Relaxed structures from a DFT study of Ni(iPr-dad)2 adsorbed on Ni(111)

They can include metastable forms and reference structures, such as a clean host or a free molecule. Learned potentials proposed many of the starting structures, and made any amorphous part.

A slab (C16H32N4Ni101, net moment 62.3 μB), relaxed in rev-vdW-DF2 with the first 50 atoms held:
153
Lattice="12.3637 0 0 -6.1818 10.7072 0 0 0 27.5" pbc="T T F"
Ni 0 0 6
Ni 2.473 0 6
Ni 4.946 0 6
Ni 7.418 0 6
Ni 9.891 0 6
Ni -1.236 2.141 6
Ni 1.236 2.141 6
Ni 3.709 2.141 6
Ni 6.182 2.141 6
Ni 8.655 2.141 6
Ni -2.473 4.283 6
Ni 0 4.283 6
Ni 2.473 4.283 6
Ni 4.946 4.283 6
Ni 7.418 4.283 6
Ni -3.709 6.424 6
Ni -1.236 6.424 6
Ni 1.236 6.424 6
Ni 3.709 6.424 6
Ni 6.182 6.424 6
Ni -4.946 8.566 6
Ni -2.473 8.566 6
Ni 0 8.566 6
Ni 2.473 8.566 6
Ni 4.946 8.566 6
Ni 0 1.428 8.019
Ni 2.473 1.428 8.019
Ni 4.946 1.428 8.019
Ni 7.418 1.428 8.019
Ni 9.891 1.428 8.019
Ni -1.236 3.569 8.019
Ni 1.236 3.569 8.019
Ni 3.709 3.569 8.019
Ni 6.182 3.569 8.019
Ni 8.655 3.569 8.019
Ni -2.473 5.71 8.019
Ni 0 5.71 8.019
Ni 2.473 5.71 8.019
Ni 4.946 5.71 8.019
Ni 7.418 5.71 8.019
Ni -3.709 7.852 8.019
Ni -1.236 7.852 8.019
Ni 1.236 7.852 8.019
Ni 3.709 7.852 8.019
Ni 6.182 7.852 8.019
Ni -4.946 9.993 8.019
Ni -2.473 9.993 8.019
Ni 0 9.993 8.019
Ni 2.473 9.993 8.019
Ni 4.946 9.993 8.019
Ni 1.231 0.706 10.036
Ni 3.71 0.714 10.023
Ni 6.184 0.717 10.026
Ni 8.661 0.707 10.027
Ni 11.131 0.707 10.035
Ni 0.003 2.854 10.03
Ni 2.475 2.851 10.029
Ni 4.948 2.858 10.029
Ni 7.415 2.857 10.025
Ni 9.894 2.853 10.024
Ni -1.234 4.996 10.032
Ni 1.24 4.994 10.03
Ni 3.713 4.996 10.027
Ni 6.182 5.016 10.047
Ni 8.654 4.991 10.021
Ni -2.468 7.14 10.016
Ni 0.001 7.141 10.026
Ni 2.475 7.14 10.023
Ni 7.415 7.142 10.036
Ni -3.727 9.273 10.048
Ni -1.237 9.284 10.022
Ni 1.242 9.281 10.024
Ni 4.952 7.154 10.066
Ni 3.734 9.265 10.08
Ni 6.171 9.267 10.089
Ni 2.486 0.023 12.013
Ni 4.95 0.006 12.022
Ni 7.407 0.008 12.017
Ni 9.883 0.018 12.035
Ni 3.712 2.148 12.029
Ni 6.179 2.144 12.031
Ni -1.237 2.153 12.024
Ni 1.234 2.155 12.029
Ni 8.647 2.151 12.007
Ni -2.468 4.28 12.024
Ni -0.003 4.285 12.035
Ni 2.464 4.275 12.031
Ni 4.943 4.274 12.027
Ni 7.423 4.275 12.026
Ni -3.671 6.4 11.987
Ni -1.231 6.424 12.03
Ni 1.217 6.419 12.017
Ni 3.677 6.399 12
Ni -2.454 8.565 12.002
Ni -0.008 8.569 12.023
Ni 2.441 8.575 12.015
Ni -0.01 0.034 12.052
Ni 6.197 6.418 12.085
Ni -4.93 8.561 12.114
Ni 4.904 8.588 12.317
H 3.87 6.487 13.94
C 6.279 7.592 13.9
H 2.48 0.063 13.951
H 6.358 6.477 14.024
H -3.919 7.821 14.245
C 7.479 8.346 14.225
H 2.448 8.659 14.238
H 9.316 0.355 14.26
N 5.065 8.204 14.294
H 9.027 2.799 14.607
C 4.026 7.247 14.765
H 7.13 1.081 14.911
H 10.708 2.301 14.927
H -2.29 8.972 14.855
N -5.062 9.514 14.869
C 2.698 7.929 15.034
C -3.933 10.42 15.016
H 1.891 7.183 15.065
C 9.217 0.748 15.297
H 0.959 1.424 15.325
C 9.67 2.21 15.284
Ni 5.52 9.736 15.508
C -2.629 9.79 15.51
H -1.835 10.553 15.494
C 7.747 0.63 15.705
H 2.682 1.72 15.667
C 1.868 0.985 15.762
H 5.385 5.875 15.819
H 1.254 10.288 15.818
C 4.457 6.44 15.99
H 2.726 8.468 15.992
N 3.985 10.686 16.111
H 3.665 5.716 16.231
H 9.604 2.64 16.297
H -2.72 9.403 16.537
H 7.53 1.17 16.64
H 7.175 7.319 16.709
H 1.684 0.804 16.832
H 4.599 7.108 16.852
N 5.857 9.565 17.418
C 3.805 10.63 17.422
H -4.461 9.539 17.55
C 7.232 7.532 17.783
H 9.112 0.353 17.915
H -4.151 7.192 18.149
C 7.071 9.028 18.058
C 4.858 10.03 18.148
H 6.451 6.953 18.298
H 4.854 9.997 19.239
C -5.168 9.324 19.552
H -5.268 10.398 19.767
H -4.175 9.001 19.895
H 6.448 8.775 20.146

A slab (C16H32N4Ni101, net moment 63.3 μB), relaxed in rev-vdW-DF2 with the first 50 atoms held:
153
Lattice="12.3637 0 0 -6.1818 10.7072 0 0 0 27.5" pbc="T T F"
Ni 0 0 6
Ni 2.473 0 6
Ni 4.946 0 6
Ni 7.418 0 6
Ni 9.891 0 6
Ni -1.236 2.141 6
Ni 1.236 2.141 6
Ni 3.709 2.141 6
Ni 6.182 2.141 6
Ni 8.655 2.141 6
Ni -2.473 4.283 6
Ni 0 4.283 6
Ni 2.473 4.283 6
Ni 4.946 4.283 6
Ni 7.418 4.283 6
Ni -3.709 6.424 6
Ni -1.236 6.424 6
Ni 1.236 6.424 6
Ni 3.709 6.424 6
Ni 6.182 6.424 6
Ni -4.946 8.566 6
Ni -2.473 8.566 6
Ni 0 8.566 6
Ni 2.473 8.566 6
Ni 4.946 8.566 6
Ni 0 1.428 8.019
Ni 2.473 1.428 8.019
Ni 4.946 1.428 8.019
Ni 7.418 1.428 8.019
Ni 9.891 1.428 8.019
Ni -1.236 3.569 8.019
Ni 1.236 3.569 8.019
Ni 3.709 3.569 8.019
Ni 6.182 3.569 8.019
Ni 8.655 3.569 8.019
Ni -2.473 5.71 8.019
Ni 0 5.71 8.019
Ni 2.473 5.71 8.019
Ni 4.946 5.71 8.019
Ni 7.418 5.71 8.019
Ni -3.709 7.852 8.019
Ni -1.236 7.852 8.019
Ni 1.236 7.852 8.019
Ni 3.709 7.852 8.019
Ni 6.182 7.852 8.019
Ni -4.946 9.993 8.019
Ni -2.473 9.993 8.019
Ni 0 9.993 8.019
Ni 2.473 9.993 8.019
Ni 4.946 9.993 8.019
Ni 1.23 0.711 10.016
Ni 3.715 0.71 10.013
Ni 6.186 0.709 10.017
Ni 8.657 0.707 10.021
Ni 11.127 0.713 10.019
Ni -0.002 2.856 10.028
Ni 2.475 2.852 10.025
Ni 4.95 2.858 10.018
Ni 7.42 2.864 10.021
Ni 9.887 2.859 10.025
Ni -1.237 4.996 10.023
Ni 1.236 4.997 10.027
Ni 3.711 5 10.021
Ni 8.653 5.021 10.05
Ni -2.488 7.126 10.039
Ni 0.001 7.139 10.024
Ni 2.483 7.134 10.023
Ni -3.725 9.263 10.042
Ni -1.247 9.27 10.029
Ni 1.243 9.275 10.021
Ni 3.737 9.264 10.043
Ni 6.183 5.023 10.061
Ni 4.978 7.131 10.1
Ni 7.409 7.143 10.112
Ni 6.195 9.264 10.077
Ni 2.484 0.038 11.969
Ni 9.887 0.008 12.01
Ni 12.328 0.038 12.012
Ni 3.707 2.139 12.014
Ni 6.176 2.121 12.004
Ni 8.658 2.13 12.011
Ni 1.228 2.157 12.019
Ni 11.12 2.151 12.03
Ni -2.458 4.272 12.017
Ni -0.001 4.281 12.033
Ni 2.454 4.277 12.018
Ni 4.915 4.252 12.003
Ni 7.423 4.252 11.998
Ni -1.209 6.409 12.01
Ni 1.235 6.419 12.024
Ni 3.686 6.416 12.023
Ni -2.438 8.552 12.009
Ni 0.01 8.565 12.021
Ni 2.469 8.564 11.999
Ni -1.226 10.704 12.013
Ni 1.233 10.706 12.015
Ni 4.947 8.563 12.126
Ni -3.701 6.423 12.174
Ni -4.967 8.643 12.206
Ni 6.14 6.361 12.337
H -3.854 10.642 13.748
H 3.127 8.668 13.935
C -3.691 7.599 14.022
H 6.951 3.281 14.078
H 4.513 4.169 14.096
C 8.125 6.26 14.095
N -4.586 8.666 14.133
N 6.72 6.135 14.19
H -2.649 7.732 14.333
H 8.753 5.486 14.549
C -4.077 9.976 14.643
H 0.102 0.086 14.737
Ni 6.01 7.948 14.724
H -1.919 9.641 14.716
H 4.182 5.757 14.855
H 0.969 8.166 14.872
H 1.876 10.585 14.853
H 9.813 0.147 14.978
C 4.736 4.815 14.973
C 3.027 8.762 15.042
C 6.995 3.741 15.088
C 6.228 5.059 15.126
H 2.055 6.822 15.28
C 1.006 0.036 15.366
H 8.055 3.827 15.37
C -2.742 9.948 15.383
C 2.796 10.241 15.352
H 1.346 1.067 15.548
C 1.851 7.886 15.472
N 4.338 8.332 15.576
H 3.668 0.267 15.708
H 6.521 3.032 15.785
H 4.354 4.284 15.86
H 6.364 5.498 16.124
H -2.746 9.302 16.269
H -5.451 10.273 16.32
H 2.695 10.404 16.438
H -3.682 7.503 16.529
H 1.591 8.016 16.534
N 6.633 7.733 16.703
C 4.355 8.157 16.895
H 7.967 5.273 17.279
C 7.94 7.474 17.341
C 5.588 7.84 17.494
H 3.457 8.284 17.505
C 8.042 6.091 18.005
H -4.217 9.568 17.967
C -4.073 8.558 18.372
H -3.348 6.001 18.509
H 5.657 7.717 18.582
H -3.023 8.455 18.683
H 7.256 5.956 18.764
H -4.698 8.459 19.273

A slab (C16H32N4Ni101, net moment 63.7 μB), relaxed in rev-vdW-DF2 with the first 50 atoms held:
153
Lattice="12.3637 0 0 -6.1818 10.7072 0 0 0 27.5" pbc="T T F"
Ni 0 0 6
Ni 2.473 0 6
Ni 4.946 0 6
Ni 7.418 0 6
Ni 9.891 0 6
Ni -1.236 2.141 6
Ni 1.236 2.141 6
Ni 3.709 2.141 6
Ni 6.182 2.141 6
Ni 8.655 2.141 6
Ni -2.473 4.283 6
Ni 0 4.283 6
Ni 2.473 4.283 6
Ni 4.946 4.283 6
Ni 7.418 4.283 6
Ni -3.709 6.424 6
Ni -1.236 6.424 6
Ni 1.236 6.424 6
Ni 3.709 6.424 6
Ni 6.182 6.424 6
Ni -4.946 8.566 6
Ni -2.473 8.566 6
Ni 0 8.566 6
Ni 2.473 8.566 6
Ni 4.946 8.566 6
Ni 0 1.428 8.019
Ni 2.473 1.428 8.019
Ni 4.946 1.428 8.019
Ni 7.418 1.428 8.019
Ni 9.891 1.428 8.019
Ni -1.236 3.569 8.019
Ni 1.236 3.569 8.019
Ni 3.709 3.569 8.019
Ni 6.182 3.569 8.019
Ni 8.655 3.569 8.019
Ni -2.473 5.71 8.019
Ni 0 5.71 8.019
Ni 2.473 5.71 8.019
Ni 4.946 5.71 8.019
Ni 7.418 5.71 8.019
Ni -3.709 7.852 8.019
Ni -1.236 7.852 8.019
Ni 1.236 7.852 8.019
Ni 3.709 7.852 8.019
Ni 6.182 7.852 8.019
Ni -4.946 9.993 8.019
Ni -2.473 9.993 8.019
Ni 0 9.993 8.019
Ni 2.473 9.993 8.019
Ni 4.946 9.993 8.019
Ni 1.238 0.716 10.023
Ni 3.711 0.723 10.032
Ni 8.659 0.719 10.013
Ni 11.132 0.717 10.028
Ni 0.005 2.861 10.026
Ni 2.487 2.85 10.035
Ni 9.894 2.859 10.019
Ni -1.241 5.001 10.027
Ni 1.239 4.997 10.021
Ni 8.633 4.983 10.041
Ni -2.476 7.138 10.026
Ni -0.006 7.141 10.022
Ni 2.474 7.129 10.021
Ni 4.951 7.135 10.019
Ni 7.412 7.13 10.022
Ni -3.707 9.277 10.023
Ni -1.237 9.298 10.041
Ni 1.233 9.276 10.016
Ni 3.708 9.277 10.026
Ni 6.184 9.281 10.027
Ni 6.176 0.732 10.053
Ni 7.398 2.847 10.074
Ni 4.959 2.856 10.099
Ni 3.735 4.977 10.061
Ni 6.16 4.97 10.093
Ni 12.359 0.002 12.031
Ni -1.228 2.145 12.029
Ni 1.211 2.14 12.014
Ni 8.706 2.155 11.999
Ni -2.468 4.288 12.022
Ni -0.016 4.292 12.027
Ni 2.428 4.309 11.992
Ni -1.242 6.432 12.025
Ni 1.218 6.442 12.016
Ni 6.175 6.432 12.019
Ni 8.65 6.429 12.005
Ni 3.708 6.458 11.995
Ni -2.482 8.563 12.027
Ni -0.008 8.563 12.021
Ni 2.474 8.561 12.018
Ni 4.948 8.577 12.021
Ni 7.41 8.567 12.019
Ni -3.741 10.691 12.006
Ni 1.27 10.674 11.97
Ni 3.729 10.703 12.014
Ni 3.679 2.142 12.092
Ni 7.421 4.287 12.094
Ni -1.265 10.7 12.051
Ni 6.261 2.124 12.229
Ni 4.925 4.297 12.35
H 7.658 0.335 13.735
C 4.906 1.429 13.984
C 3.885 2.463 14.034
H 2.517 4.821 13.988
H 7.968 6.003 14.009
H 4.462 6.478 14.127
H 4.593 0.402 14.233
N 6.211 1.836 14.214
N 4.346 3.785 14.21
H 2.913 2.185 14.458
H 8.832 2.238 14.6
C 7.202 0.818 14.659
C 3.325 4.721 14.768
H -4.114 8.265 14.819
H -0.135 9.679 14.759
Ni 6.192 3.711 14.936
H -2.16 6.564 14.875
C 3.916 6.1 15.014
H -2.518 4.841 15.147
C 8.095 6.136 15.108
H 3.115 6.818 15.246
H 6.606 7.724 15.223
C 8.399 1.504 15.303
C -2.8 5.865 15.437
C 7.672 7.564 15.445
C 0.45 10.332 15.427
H 9.177 0.757 15.527
N 7.234 5.102 15.723
H 1.289 9.727 15.802
H 4.63 6.07 15.851
H 2.229 3.233 15.98
C 2.639 4.25 16.046
H 8.127 2.043 16.22
H 1.799 4.929 16.257
H -0.177 10.62 16.277
H -2.603 5.995 16.514
H -4.507 7.82 16.5
H 4.811 1.451 16.824
N 5.831 3.252 16.928
H 3.346 4.306 16.882
C 7.131 5.179 17.046
C 5.237 2.083 17.619
H 7.619 5.969 17.622
C 6.394 4.167 17.689
H 7.201 1.096 17.765
H 3.221 2.82 18.123
C 6.319 1.296 18.381
C 4.111 2.415 18.611
H 5.913 0.334 18.728
H 6.335 4.138 18.783
H 3.816 1.493 19.133
H 6.643 1.863 19.267
H 4.448 3.131 19.375

A slab (C16H32N4Ni101, net moment 63.7 μB), relaxed in rev-vdW-DF2 with the first 50 atoms held:
153
Lattice="12.3637 0 0 -6.1818 10.7072 0 0 0 27.5" pbc="T T F"
Ni 0 0 6
Ni 2.473 0 6
Ni 4.946 0 6
Ni 7.418 0 6
Ni 9.891 0 6
Ni -1.236 2.141 6
Ni 1.236 2.141 6
Ni 3.709 2.141 6
Ni 6.182 2.141 6
Ni 8.655 2.141 6
Ni -2.473 4.283 6
Ni 0 4.283 6
Ni 2.473 4.283 6
Ni 4.946 4.283 6
Ni 7.418 4.283 6
Ni -3.709 6.424 6
Ni -1.236 6.424 6
Ni 1.236 6.424 6
Ni 3.709 6.424 6
Ni 6.182 6.424 6
Ni -4.946 8.566 6
Ni -2.473 8.566 6
Ni 0 8.566 6
Ni 2.473 8.566 6
Ni 4.946 8.566 6
Ni 0 1.428 8.019
Ni 2.473 1.428 8.019
Ni 4.946 1.428 8.019
Ni 7.418 1.428 8.019
Ni 9.891 1.428 8.019
Ni -1.236 3.569 8.019
Ni 1.236 3.569 8.019
Ni 3.709 3.569 8.019
Ni 6.182 3.569 8.019
Ni 8.655 3.569 8.019
Ni -2.473 5.71 8.019
Ni 0 5.71 8.019
Ni 2.473 5.71 8.019
Ni 4.946 5.71 8.019
Ni 7.418 5.71 8.019
Ni -3.709 7.852 8.019
Ni -1.236 7.852 8.019
Ni 1.236 7.852 8.019
Ni 3.709 7.852 8.019
Ni 6.182 7.852 8.019
Ni -4.946 9.993 8.019
Ni -2.473 9.993 8.019
Ni 0 9.993 8.019
Ni 2.473 9.993 8.019
Ni 4.946 9.993 8.019
Ni 1.231 0.707 10.033
Ni 3.706 0.71 10.027
Ni 6.183 0.715 10.026
Ni 8.662 0.707 10.027
Ni 11.131 0.708 10.032
Ni 0.003 2.855 10.028
Ni 2.475 2.852 10.028
Ni 4.949 2.857 10.028
Ni 7.416 2.856 10.024
Ni 9.893 2.853 10.022
Ni -1.234 4.996 10.031
Ni 1.24 4.995 10.03
Ni 3.714 4.997 10.025
Ni 6.182 5.014 10.044
Ni 8.654 4.992 10.02
Ni -2.468 7.141 10.016
Ni 0.002 7.141 10.026
Ni 2.475 7.141 10.023
Ni 7.416 7.145 10.041
Ni -1.238 9.284 10.023
Ni 1.243 9.281 10.025
Ni 4.951 7.154 10.062
Ni -3.731 9.27 10.056
Ni 3.737 9.266 10.08
Ni 6.174 9.266 10.099
Ni -0.001 0.039 12.047
Ni 2.473 0.012 12.019
Ni 4.947 0.006 12.021
Ni 7.408 0.008 12.019
Ni 9.886 0.019 12.034
Ni 3.71 2.146 12.024
Ni 6.179 2.142 12.029
Ni 8.649 2.149 12.007
Ni -1.235 2.155 12.018
Ni 1.236 2.154 12.026
Ni -2.467 4.28 12.024
Ni -0.001 4.286 12.033
Ni 2.465 4.277 12.03
Ni 4.942 4.27 12.023
Ni 7.426 4.27 12.024
Ni -3.665 6.4 11.983
Ni -1.228 6.425 12.028
Ni 1.22 6.422 12.017
Ni 3.677 6.403 11.997
Ni -2.456 8.57 12.009
Ni -0.004 8.569 12.021
Ni 2.448 8.577 12.018
Ni 6.198 6.409 12.071
Ni -4.928 8.567 12.161
Ni 4.918 8.602 12.325
C 6.3 7.564 13.829
H 6.316 6.425 13.89
H 3.892 6.492 13.917
H 9.651 0.332 14.279
H 2.624 0.735 14.307
H -3.896 7.6 14.253
N 5.109 8.192 14.294
C 7.528 8.161 14.334
H 2.478 8.639 14.278
H -2.196 9.178 14.421
H 9.572 2.806 14.578
H 7.502 1.274 14.77
C 4.07 7.23 14.757
H -1.187 2.148 14.992
H 1.946 7.163 15.121
C 2.751 7.911 15.068
N -4.965 9.196 15.159
C 9.521 0.759 15.301
C 10.118 2.169 15.294
C 2.417 0.615 15.389
C -2.454 9.157 15.497
C 8.024 0.787 15.61
H 1.448 1.09 15.6
Ni 5.621 9.54 15.699
H 1.43 10.48 15.718
H 5.488 5.876 15.753
H -2.44 8.108 15.835
C -3.79 9.84 15.771
H 3.209 1.143 15.943
C 4.535 6.391 15.947
H 2.804 8.45 16.026
H -1.656 9.696 16.029
H 3.777 5.624 16.165
N 4.145 10.625 16.192
H 10.043 2.62 16.298
H 7.797 1.365 16.519
H 4.651 7.038 16.827
H -3.969 9.802 16.857
C 3.863 10.605 17.487
H 7.477 8.143 17.646
N 5.755 9.288 17.616
H 9.19 0.429 17.911
C 4.771 9.88 18.281
C 6.785 8.568 18.391
H 5.7 6.674 18.57
H -4.467 10.42 18.756
C 6.212 7.404 19.208
C -4.802 9.528 19.303
H 4.678 9.824 19.369
H 7.03 6.885 19.731
H -3.921 9.023 19.724
H 5.501 7.76 19.968
H -5.432 9.865 20.14
